Relaxed crystal structures

AlCrGeSe5 (R3m), relaxed in r2SCAN+rVV10:
{"group": "R3m", "cell": {"a": 3.688, "c": 45.984}, "sites": [["Al", "3a", 0, 0, 0], ["Cr", "3a", 0, 0, 0.4148], ["Ge", "3a", 0, 0, 0.5398], ["Se", "3a", 0, 0, 0.0504], ["Se", "3a", 0, 0, 0.1748], ["Se", "3a", 0, 0, 0.6424], ["Se", "3a", 0, 0, 0.7767], ["Se", "3a", 0, 0, 0.9054]]}

AlCrGeSe5 (P-1), relaxed in r2SCAN+rVV10:
{"group": "P-1", "cell": {"a": 6.627, "b": 9.9, "c": 12.967, "alpha": 75.79, "beta": 98.14, "gamma": 70.59}, "sites": [["Cr", "2i", 0.8041, 0.3934, -0.0028], ["Cr", "2i", 0.5947, 0.8117, -0.0015], ["Ge", "2i", 0.0759, 0.9288, 0.1641], ["Ge", "2i", 0.8685, 0.8294, 0.4133], ["Al", "2i", 0.3198, 0.2737, 0.3087], ["Al", "2i", 0.709, 0.4779, 0.3052], ["Se", "2i", 0.4201, 0.9451, 0.1285], ["Se", "2i", 0.1875, 0.349, 0.108], ["Se", "2i", 0.9747, 0.7333, 0.1201], ["Se", "2i", 0.5937, 0.5557, 0.1045], ["Se", "2i", 0.768, 0.1653, 0.1198], ["Se", "2i", 0.1926, 0.8424, 0.3585], ["Se", "2i", 0.0145, 0.2392, 0.3765], ["Se", "2i", 0.7138, 0.6568, 0.3965], ["Se", "2i", 0.3935, 0.4651, 0.3592], ["Se", "2i", 0.6506, 0.0739, 0.406]]}

AlCrGeSe5 (C2/m), relaxed in r2SCAN+rVV10:
{"group": "C2/m", "cell": {"a": 23.532, "b": 3.703, "c": 9.465, "beta": 107.67}, "sites": [["Cr", "4i", 0.325, 0, 0.0811], ["Al", "4i", 0.8413, 0, 0.3982], ["Ge", "4i", 0.9011, 0, 0.7889], ["Se", "4i", 0.7651, 0, 0.158], ["Se", "4i", 0.89, 0, 0.0307], ["Se", "4i", 0.3972, 0, 0.3495], ["Se", "4i", 0.808, 0, 0.6081], ["Se", "4i", 0.4638, 0, 0.7767]]}

AlCrGeSe5 (Cm), relaxed in r2SCAN+rVV10:
{"group": "Cm", "cell": {"a": 33.481, "b": 3.705, "c": 6.243, "beta": 89.89}, "sites": [["Cr", "2a", 0.0491, 0, 0.969], ["Cr", "2a", 0.4505, 0, -0.0319], ["Al", "2a", 0.5765, 0, 0.399], ["Al", "2a", 0.9229, 0, 0.5383], ["Ge", "2a", 0.7811, 0, 0.3464], ["Ge", "2a", 0.7196, 0, 0.8467], ["Se", "2a", 0.5153, 0, 0.1928], ["Se", "2a", 0.9842, 0, 0.744], ["Se", "2a", 0.5842, 0, 0.7705], ["Se", "2a", 0.9154, 0, 0.1665], ["Se", "2a", 0.1084, 0, 0.2299], ["Se", "2a", 0.3912, 0, 0.7088], ["Se", "2a", 0.7862, 0, 0.726], ["Se", "2a", 0.7146, 0, 0.2265], ["Se", "2a", 0.3199, 0, 0.2185], ["Se", "2a", 0.1808, 0, 0.7217]]}

AlCrGeSe5 (P21/c), relaxed in r2SCAN+rVV10:
{"group": "P2_1/c", "cell": {"a": 6.541, "b": 17.896, "c": 7.413, "beta": 106.25}, "sites": [["Cr", "2a", 0, 0, 0], ["Cr", "2c", 0, 0, 0.5], ["Al", "4e", 0.089, 0.1493, 0.2721], ["Ge", "4e", 0.0842, 0.1511, 0.7711], ["Se", "4e", 0.2661, 0.0341, 0.3156], ["Se", "4e", 0.2645, 0.0361, 0.8154], ["Se", "4e", 0.8425, 0.1365, 0.96], ["Se", "4e", 0.8421, 0.1365, 0.4625], ["Se", "4e", 0.3251, 0.2514, 0.3312]]}

AlCrGeSe5 (P-1), relaxed in r2SCAN+rVV10:
{"group": "P-1", "cell": {"a": 7.403, "b": 15.731, "c": 7.416, "alpha": 90.01, "beta": 104.7, "gamma": 77.79}, "sites": [["Cr", "1a", 0, 0, 0], ["Cr", "1b", 0, 0, 0.5], ["Cr", "1c", 0, 0.5, 0], ["Cr", "1g", 0, 0.5, 0.5], ["Al", "2i", 0.1768, 0.138, 0.2953], ["Ge", "2i", 0.1728, 0.1405, 0.7939], ["Ge", "2i", 0.2839, 0.3486, 0.322], ["Al", "2i", 0.2748, 0.3486, 0.8191], ["Se", "2i", 0.2552, 0.9853, 0.3148], ["Se", "2i", 0.2551, 0.9873, 0.8146], ["Se", "2i", 0.9542, 0.1702, 0.9876], ["Se", "2i", 0.9549, 0.1705, 0.4901], ["Se", "2i", 0.4422, 0.2041, 0.3638], ["Se", "2i", 0.4379, 0.2017, 0.8615], ["Se", "2i", 0.9466, 0.3935, 0.2361], ["Se", "2i", 0.9398, 0.3948, 0.7349], ["Se", "2i", 0.3663, 0.4308, 0.0931], ["Se", "2i", 0.3656, 0.4307, 0.5917]]}

AlCrGeSe5 (Pnma), relaxed in r2SCAN+rVV10:
{"group": "Pnma", "cell": {"a": 17.582, "b": 3.713, "c": 12.451}, "sites": [["Cr", "4c", 0.0523, 0.25, 0.119], ["Al", "4c", 0.1321, 0.75, 0.3053], ["Ge", "4c", 0.8349, 0.75, 0.1959], ["Se", "4c", 0.9527, 0.75, 0.0911], ["Se", "4c", 0.1494, 0.75, 0.1163], ["Se", "4c", 0.047, 0.25, 0.326], ["Se", "4c", 0.2364, 0.75, 0.4263], ["Se", "4c", 0.8378, 0.25, 0.3166]]}

AlCrGeSe5 (P-1), relaxed in r2SCAN+rVV10:
{"group": "P-1", "cell": {"a": 7.394, "b": 15.718, "c": 7.422, "alpha": 90.01, "beta": 104.16, "gamma": 77.78}, "sites": [["Cr", "2i", 0.0008, -0.0002, 0.2478], ["Cr", "2i", -0.0002, 0.5001, 0.2523], ["Al", "2i", 0.1743, 0.1378, 0.0421], ["Ge", "2i", 0.1742, 0.1407, 0.5428], ["Ge", "2i", 0.2829, 0.3476, 0.0693], ["Al", "2i", 0.2741, 0.3498, 0.5669], ["Se", "2i", 0.2546, 0.9845, 0.0613], ["Se", "2i", 0.255, 0.9878, 0.563], ["Se", "2i", 0.9535, 0.1704, 0.7363], ["Se", "2i", 0.9552, 0.17, 0.2416], ["Se", "2i", 0.4407, 0.2028, 0.1058], ["Se", "2i", 0.4376, 0.2031, 0.6056], ["Se", "2i", 0.947, 0.3933, 0.9874], ["Se", "2i", 0.9384, 0.3952, 0.4848], ["Se", "2i", 0.3652, 0.4305, 0.8418], ["Se", "2i", 0.3643, 0.4313, 0.3368]]}

AlCrGeSe5 (P21/c), relaxed in r2SCAN+rVV10:
{"group": "P2_1/c", "cell": {"a": 8.566, "b": 14.153, "c": 7.422, "beta": 102.53}, "sites": [["Cr", "4e", -0.0001, 0, 0.2476], ["Al", "4e", 0.2553, 0.12, 0.0641], ["Ge", "4e", 0.2634, 0.1194, 0.5658], ["Se", "4e", 0.9745, 0.1252, 0.9936], ["Se", "4e", 0.9827, 0.1258, 0.4957], ["Se", "4e", 0.3079, 0.0134, 0.3289], ["Se", "4e", 0.3084, 0.0135, 0.8254], ["Se", "4e", 0.432, 0.2505, 0.109]]}

AlCrGeSe5 (P2/c), relaxed in r2SCAN+rVV10:
{"group": "P2/c", "cell": {"a": 15.718, "b": 7.425, "c": 14.334, "beta": 102.6}, "sites": [["Al", "4g", 0.1378, 0.12, 0.1629], ["Al", "4g", 0.3499, 0.3777, 0.6129], ["Cr", "2e", 0, 0.3682, 0.25], ["Cr", "2e", 0, 0.8729, 0.25], ["Cr", "2f", 0.5, 0.3749, 0.25], ["Cr", "2f", 0.5, 0.8703, 0.25], ["Ge", "4g", 0.1407, 0.3792, 0.6628], ["Ge", "4g", 0.3476, 0.1225, 0.1085], ["Se", "4g", 0.0122, 0.3792, 0.8775], ["Se", "4g", 0.0155, 0.1205, 0.3773], ["Se", "4g", 0.1703, 0.1323, 0.7728], ["Se", "4g", 0.17, 0.3729, 0.2728], ["Se", "4g", 0.2028, 0.1194, 0.0296], ["Se", "4g", 0.2032, 0.3807, 0.5311], ["Se", "4g", 0.3933, 0.1227, 0.2765], ["Se", "4g", 0.3952, 0.3774, 0.7808], ["Se", "4g", 0.4306, 0.125, 0.5675], ["Se", "4g", 0.4312, 0.3701, 0.0676]]}
